Relaxed structures: Mg3La on amorphous HfO2

The learned potential PET-MAD made the oxide and the electrode by melting and quenching. DFT then relaxed the atoms toward forces of 0.1 eV/Å.

A periodic stack of oxide and electrode (Hf42La11Mg34O84), relaxed in r2SCAN:
171
Lattice="10.5 0 0 0 10.5 0 0 0 26.1794" pbc="T T T"
O 6.579 5.219 0.034
O 10.048 0.489 0.082
O 7.176 1.19 0.147
Hf 3.137 2.156 0.218
Hf 8.614 5.698 0.182
O 4.339 3.881 0.39
O 1.786 6.145 0.558
Hf 6.588 3.15 0.841
O 8.573 3.771 0.915
Hf 5.711 0.124 1.037
Hf 6.043 7.209 1.032
O 1.724 8.703 1.156
O 4.523 8.91 1.154
O 7.141 9.078 1.205
O 4.196 6.437 1.367
O 9.747 8.54 1.36
O 2.395 0.793 1.531
O 10.065 5.714 1.525
O 5.044 1.933 1.822
Hf 0.293 3.831 1.821
Hf 0.471 10.294 1.772
O 2.361 3.318 1.962
O 7.693 6.511 2.044
Hf 0.853 7.134 2.275
O 0.165 1.889 2.446
O 5.9 4.491 2.386
Hf 3.885 4.721 2.451
O 7.385 2.454 2.82
O 9.061 10.41 2.84
Hf 8.22 8.495 2.933
O 5.912 10.429 3.068
O 1.303 5.22 3.314
Hf 4.199 9.08 3.326
O 2.604 7.741 3.444
O 5.884 7.888 3.379
Hf 2.365 1.705 3.459
Hf 7.557 4.761 3.531
O 9.898 7.53 3.74
O 1.28 10.306 3.738
Hf 9.051 1.661 3.804
O 9.46 3.858 3.769
Hf 5.669 1.803 3.953
O 3.949 3.092 3.997
O 3.84 0.486 4.224
O 4.079 5.658 4.211
O 7.658 6.326 4.724
O 1.236 2.564 4.833
O 6.415 3.825 4.92
O 7.973 8.872 4.926
O 7.401 1.358 5.12
Hf 0.71 4.409 5.109
O 4.217 8.63 5.347
Hf 2.945 6.957 5.387
O 9.804 0.681 5.464
Hf 6.237 7.769 5.556
Hf 0.779 9.777 5.644
O 1.093 7.732 5.699
Hf 4.515 4.245 5.807
Hf 9.335 7.214 5.777
O 2.421 5.038 6.062
O 4.973 1.987 6.206
O 9.923 5.368 6.309
O 5.028 6.325 6.456
O 6.166 9.691 6.536
Hf 8.14 10.4 6.472
Hf 4.27 0.102 6.592
O 2.183 0.175 6.632
Mg 7.05 2.806 6.635
O 9.679 8.998 6.847
O 7.644 7.241 7.082
Mg 6.487 5.665 7.908
Mg 1.593 1.605 8.105
Mg 2.454 4.702 8.147
Mg 9.826 4.685 8.353
Mg 4.169 7.567 8.473
Mg 8.745 8.201 8.71
La 4.914 2.646 8.928
Mg 6.298 10.002 8.88
Mg 8.503 1.796 9.204
Mg 1.397 7.291 9.524
Mg 7.31 4.455 10.526
La 3.444 10.239 10.467
Mg 4.061 5.62 10.815
Mg 10.248 10.19 10.852
La 1.254 3.277 10.963
Mg 6.523 7.749 10.987
La 9.798 6.297 11.719
Mg 6.676 0.333 11.876
Mg 4.955 2.978 12.42
Mg 1.761 8.268 12.734
La 8.782 2.926 13.018
Mg 6.509 5.648 13.257
Mg 4.969 8.373 13.536
Mg 0.659 0.563 13.628
Mg 3.222 5.743 13.651
Mg 3.83 0.62 14.021
La 8.706 8.476 14.121
Mg 1.935 3.047 14.45
Mg 0.443 5.745 14.799
La 7.197 1.236 15.272
Mg 4.913 3.647 15.381
Mg 7.868 4.864 15.879
La 1.711 8.908 16.052
Mg 10.448 1.684 16.46
Mg 5.457 9.169 16.498
Mg 4.308 6.476 16.685
La 3.246 1.267 17.294
Mg 1.996 4.393 17.464
Mg 10.244 6.67 17.569
Mg 8.699 9.556 17.625
O 8.419 5.77 17.667
Mg 5.223 3.688 18.41
Mg 6.466 0.937 18.53
Hf 6.869 6.645 18.582
La 8.862 3.754 19.082
O 7.779 8.416 19.089
O 6.616 4.758 19.425
La 3.512 8.985 19.634
O 3.135 0.853 19.854
Hf 1.605 2.304 20.135
O 5.6 10.238 20.333
O 1.873 4.263 20.51
O 10.159 2.234 20.551
Hf 1.021 6.239 20.55
O 6.337 6.936 20.596
O 9.725 5.428 20.845
Hf 7.05 8.93 20.875
Hf 4.768 1.552 21.105
O 4.837 3.631 21.288
O 8.697 10.27 21.289
O 2.906 6.477 21.427
Hf 6.332 5.035 21.463
O 7.957 3.746 21.586
O 0.426 7.763 21.712
Hf 8.661 1.726 21.94
O 2.825 9.266 21.943
O 2.729 2.237 21.959
O 6.678 1.537 22.229
Hf 3.034 4.34 22.221
O 8.112 8.171 22.471
O 5.44 8.343 22.556
Hf 9.916 9.157 22.581
Hf 9.362 4.885 22.742
O 1.049 4.97 22.901
O 4.761 5.529 22.929
Hf 3.586 7.68 22.937
O 0.562 0.381 23.054
O 4.575 0.781 23.053
O 7.422 5.723 23.19
O 9.732 2.995 23.332
Hf 2.7 0.206 23.388
Hf 6.787 7.659 23.877
O 8.565 0.852 23.991
Hf 6.298 1.114 24.203
O 3.102 3.995 24.337
O 2.597 6.653 24.43
O 9.764 8.769 24.508
O 3.093 9.1 24.542
Hf 10.467 1.633 24.644
O 9.824 5.527 24.748
O 6.738 9.609 24.726
O 6.165 3.132 24.762
O 1.99 1.387 24.908
Hf 5.022 4.816 24.867
Hf 1.361 5.117 24.919
O 5.116 7.058 25.171
O 4.603 0.969 25.656
O 7.758 7.435 25.688
Hf 8.57 9.569 25.81
O 0.752 3.375 25.999
Hf 3.071 7.731 26.174

A periodic stack of oxide and electrode (Hf42La11Mg34O84), relaxed in r2SCAN:
171
Lattice="10.5 0 0 0 10.5 0 0 0 26.404" pbc="T T T"
O 4.816 9.659 0.142
Hf 1.433 0.495 0.319
O 8.869 0.525 0.336
Hf 1.036 4.1 0.3
O 0.681 9.14 0.253
O 7.315 9.08 0.421
Hf 7.559 3.766 0.46
Hf 4.886 5.864 0.592
O 3.168 7.537 0.705
O 7.005 5.722 0.808
O 9.38 7.503 0.777
O 5.839 1.494 1.153
Hf 4.03 2.922 1.163
Hf 1.083 7.41 1.225
Hf 7.576 7.474 1.721
O 5.502 7.416 1.787
O 2.714 10.204 1.799
Hf 9.372 1.895 1.914
O 2.179 3.37 1.922
O 10.197 3.9 1.882
Hf 4.335 9.033 2.065
O 0.626 0.844 2.195
O 4.573 4.737 2.185
O 7.61 3.207 2.429
O 1.009 6.017 2.703
O 0.476 8.488 2.969
O 8.13 0.65 3.088
Hf 6.294 1.598 3.193
O 4.399 2.451 3.163
O 8.258 6.148 3.42
O 5.226 10.247 3.388
O 7.423 8.502 3.473
Hf 1.536 10.099 3.549
Hf 1.042 3.992 3.557
O 3.259 8.359 3.708
O 9.766 2.669 3.974
Hf 4.576 4.322 4.164
Hf 10.351 6.948 4.247
Hf 8.359 4.188 4.286
O 2.748 5.072 4.484
O 6.408 3.379 4.562
O 5.218 6.247 4.695
O 10.248 5.02 4.799
Hf 8.268 9.943 4.766
O 10.443 10.495 4.776
O 1.526 2.63 5.042
O 2.857 0.148 5.101
Hf 7.101 7.083 5.061
O 6.586 0.823 5.186
Hf 3.207 6.995 5.209
O 9.097 8.08 5.379
Hf 4.825 9.947 5.441
O 1.285 7.504 5.529
Hf 10.069 1.843 5.888
O 7.779 5.429 5.866
O 6.635 8.901 5.951
O 8.332 2.903 6.127
O 4.354 3.326 6.066
Hf 2.842 1.861 6.344
O 4.003 8.379 6.435
Hf 6.207 2.401 6.495
O 8.874 0.169 6.657
O 4.719 0.861 6.915
O 1.059 1.083 7.147
La 0.461 9.289 7.066
Mg 8.625 4.444 7.459
Mg 3.988 4.424 7.919
Mg 4.077 7.672 8.386
La 7.398 9.72 8.381
Mg 9.982 6.588 9.025
La 1.109 2.585 9.162
Mg 6.937 6.359 9.401
Mg 6.723 3.315 9.502
La 4.343 1.097 9.622
Mg 8.819 1.486 10.548
Mg 4.405 5.085 10.723
Mg 2.018 9.21 10.655
Mg 9.341 4.54 11.114
Mg 5.32 8.409 11.125
Mg 1.562 6.146 11.161
La 9.112 8.361 11.71
Mg 2.593 3.282 12.126
Mg 6.981 0.478 12.442
Mg 6.929 5.816 12.484
Mg 5.41 3.034 12.889
Mg 4.008 0.147 13.071
La 0.425 0.901 13.104
Mg 8.368 3.106 13.82
La 3.959 6.423 13.841
Mg 1.146 8.088 13.752
Mg 0.589 4.809 13.933
Mg 6.567 8.525 14
Mg 8.554 6.366 15.122
La 2.935 2.641 15.419
Mg 6.185 4.191 15.659
Mg 3.495 9.572 15.813
Mg 9.641 9.581 15.755
La 6.633 0.757 15.988
Mg 9.994 2.191 16.194
Mg 5.927 7.105 16.658
La 1.299 6.989 17.038
Mg 1.443 0.41 17.817
Mg 4.125 4.95 17.813
Mg 4.397 1.884 18.155
Mg 8.428 7.668 18.246
Mg 1.341 3.599 18.35
La 8.413 4.342 18.549
Mg 5.61 9.473 18.493
Mg 8.782 0.011 18.954
O 1.957 7.521 19.217
O 4.04 5.586 19.808
O 1.65 0.276 19.934
O 9.406 8.578 19.918
O 4.927 8.56 20.089
O 4.449 1.956 20.159
Hf 5.64 6.672 20.197
O 7.265 3.327 20.261
Hf 2.079 5.772 20.305
Hf 0.942 8.867 20.386
O 1.581 3.558 20.5
Hf 6.402 1.543 20.664
O 8.342 0.739 20.758
Hf 2.572 1.751 20.864
O 9.54 4.577 20.856
Hf 9.082 6.775 21.1
O 0.567 6.946 21.23
O 7.066 5.826 21.508
O 6.213 10.314 21.781
O 2.389 8.893 21.952
Hf 4.492 9.173 21.97
Hf 7.944 4.011 22.105
O 4.894 7.071 22.098
O 10.317 9.628 22.164
O 3.654 0.639 22.31
O 7.833 8.034 22.273
Hf 8.257 9.978 22.33
Hf 0.541 3.905 22.43
O 2.192 5.221 22.353
O 6.569 2.487 22.523
O 1.664 2.172 22.725
O 9.432 5.555 23.044
O 9.367 2.832 23.151
Hf 6.454 6.84 23.454
Hf 1.111 9.109 23.637
O 6.815 4.81 23.816
O 3.864 3.513 23.868
O 5.292 8.763 23.877
Hf 3.157 1.515 24.059
Hf 2.817 5.371 24.249
Hf 5.782 3.121 24.253
O 2.353 7.412 24.29
O 8.017 10.386 24.346
O 10.181 8.002 24.427
O 1.128 4.267 24.482
O 5.102 1.189 24.64
O 0.168 0.212 24.79
O 2.656 10.054 24.762
Hf 9.457 6.117 24.946
O 7.801 7.216 24.922
O 4.763 6.436 24.975
Hf 9.299 1.894 25.096
Hf 3.866 8.418 25.237
O 7.3 2.262 25.381
O 9.143 4.239 25.68
Hf 9.18 9.169 25.854
Hf 6.455 0.301 25.98
O 2.944 1.835 26.168
O 0.668 6.044 26.236
O 5.488 3.853 26.286
O 3.071 4.734 26.328
O 0.36 2.216 26.378

A periodic stack of oxide and electrode (Hf42La11Mg34O84), relaxed in r2SCAN:
171
Lattice="10.5 0 0 0 10.5 0 0 0 26.0723" pbc="T T T"
Hf 5.402 6.585 0.133
Hf 3.084 9.141 0.072
Hf 0.106 1.335 0.263
Hf 5.853 1.659 0.374
Hf 8.041 4.375 0.462
Hf 8.515 9.101 0.468
O 1.899 0.38 0.623
O 4.462 0.035 0.94
O 6.769 8.183 0.964
O 3.932 5.304 1.245
O 7.048 0.237 1.31
O 1.735 8.095 1.306
O 6.513 5.328 1.377
O 9.719 7.737 1.38
O 4.542 2.642 1.548
O 2.087 3.095 1.544
O 4.228 7.914 1.461
O 7.267 2.703 1.628
O 1.239 5.67 1.583
O 10.046 2.261 1.908
O 9.588 10.191 1.908
O 9.188 4.8 2.09
Hf 2.912 1.27 2.269
Hf 5.643 9.433 2.289
Hf 2.87 6.642 2.489
Hf 0.582 4.002 2.632
Hf 5.225 4.295 2.673
Hf 8.296 1.239 2.795
Hf 0.34 8.636 2.93
O 1.638 10.305 3.194
O 4.376 0.405 3.456
O 4.53 6 3.628
O 7.204 10.119 3.724
O 1.957 2.161 3.893
O 6.736 4.512 3.95
O 2.029 7.733 3.933
O 4.884 8.493 3.914
Hf 8.552 5.39 4.037
O 2.033 4.995 4.053
O 10.031 6.912 4.057
O 4.425 3.292 4.267
O 9.607 1.259 4.395
O 10.015 3.973 4.364
O 7.371 2.092 4.623
O 7.519 7.061 4.836
O 10.291 9.34 4.777
Hf 0.921 0.604 4.954
Hf 5.495 6.993 5.189
Hf 4.22 9.948 5.226
Hf 2.655 3.456 5.37
Hf 6.022 3.368 5.648
Hf 1.809 6.534 5.592
Hf 7.14 0.238 5.666
Hf 9.17 2.785 5.807
Hf 9.239 7.87 5.756
O 5.298 0.993 6.071
O 2.452 10.212 6.102
O 1.013 2.387 6.166
O 3.637 7.044 6.211
O 5.758 8.936 6.201
O 5.824 5.302 6.365
O 0.481 7.428 6.734
O 8.277 9.413 6.71
O 4.15 3.234 6.821
O 2.073 4.875 6.763
Mg 7.871 5.311 7.299
Mg 6.834 8.531 7.928
Mg 9.312 0.152 7.99
Mg 4.771 1.697 8.026
La 4.174 5.349 8.098
Mg 1.952 9.946 8.097
La 0.846 3.087 8.439
Mg 7.745 2.634 8.473
Mg 10.285 7.194 8.617
Mg 4.565 8.783 10.124
Mg 3.081 1.1 10.498
Mg 2.035 7.105 10.504
Mg 6.995 0.086 10.602
La 7.474 6.816 10.587
Mg 10.339 5.303 11.018
La 0.037 9.846 11.028
Mg 9.486 2.534 11.174
Mg 2.647 3.981 11.331
La 6.237 3.669 11.647
Mg 4.441 6.373 12.118
Mg 2.907 9.071 12.774
Mg 4.801 1.092 12.943
La 9.156 7.827 13.12
Mg 5.965 8.809 13.072
Mg 8.172 1.091 13.33
Mg 1.523 6.054 13.421
La 1.35 1.554 13.521
Mg 9.173 4.364 13.632
Mg 3.832 3.974 14.124
Mg 6.695 5.88 14.61
Mg 3.949 7.156 14.966
Mg 1.141 8.711 15.153
Mg 6.115 2.282 15.356
Mg 4.295 10.133 15.549
Mg 1.115 4.134 15.725
La 8.06 9.433 15.778
Mg 8.935 2.706 16.304
Mg 0.43 0.5 16.86
La 9.616 6.635 17.123
Mg 3.661 5.124 17.206
Mg 5.954 7.312 17.36
Mg 2.837 8.113 17.66
Mg 6.537 4.354 18.037
La 7.216 0.177 18.543
O 1.259 0.719 18.659
La 0.952 3.158 19.097
O 10.458 7.36 19.329
Hf 0.314 9.33 19.389
O 2.618 8.973 19.511
O 4.738 0.106 19.904
O 3.611 2.629 19.932
Hf 2.704 0.64 20.097
O 6.977 1.831 20.108
O 6.357 4.361 20.076
O 9.02 9.852 20.122
O 6.554 8.384 20.336
Hf 4.488 8.488 20.315
O 9.668 2.427 20.4
Hf 3.803 4.684 20.447
O 8.89 5.137 20.376
O 1.795 5.096 20.582
Hf 6.988 6.301 20.581
O 4.836 6.47 20.806
Hf 8.018 3.383 21.075
Hf 0.105 6.249 21.056
Hf 5.258 1.767 21.211
O 1.117 10.25 21.196
O 8.599 7.38 21.709
Hf 7.851 9.332 21.712
Hf 0.101 1.451 21.94
O 0.967 7.724 22.031
O 3.466 1.074 22.094
O 6.128 10.446 22.058
O 4.496 3.785 22.151
O 3.821 8.773 22.238
O 7.087 5.272 22.488
O 6.655 2.536 22.638
O 8.834 0.373 22.654
O 1.283 2.89 22.759
O 9.158 2.965 22.881
O 10.019 5.569 22.947
Hf 1.909 9.117 22.984
O 7.02 8.357 23.468
O 1.024 0.389 23.658
Hf 5.768 4.237 23.694
Hf 8.374 6.658 23.728
Hf 5.314 9.52 23.686
Hf 2.651 1.648 23.835
Hf 8.06 1.606 24.078
Hf 0.096 4.004 24.149
O 3.435 10.275 24.392
O 6.314 0.524 24.725
O 1.694 8.205 24.835
O 4.078 2.631 24.926
O 4.465 5.226 24.899
O 1.58 5.239 25.047
O 6.98 5.814 25.003
O 9.347 7.964 24.971
O 4.662 8.142 25.067
O 1.396 2.653 25.25
O 6.778 3.124 25.192
O 9.085 0.307 25.447
O 9.337 2.824 25.382
O 9.5 5.409 25.431
Hf 2.959 4.061 25.962
Hf 0.478 6.893 25.993
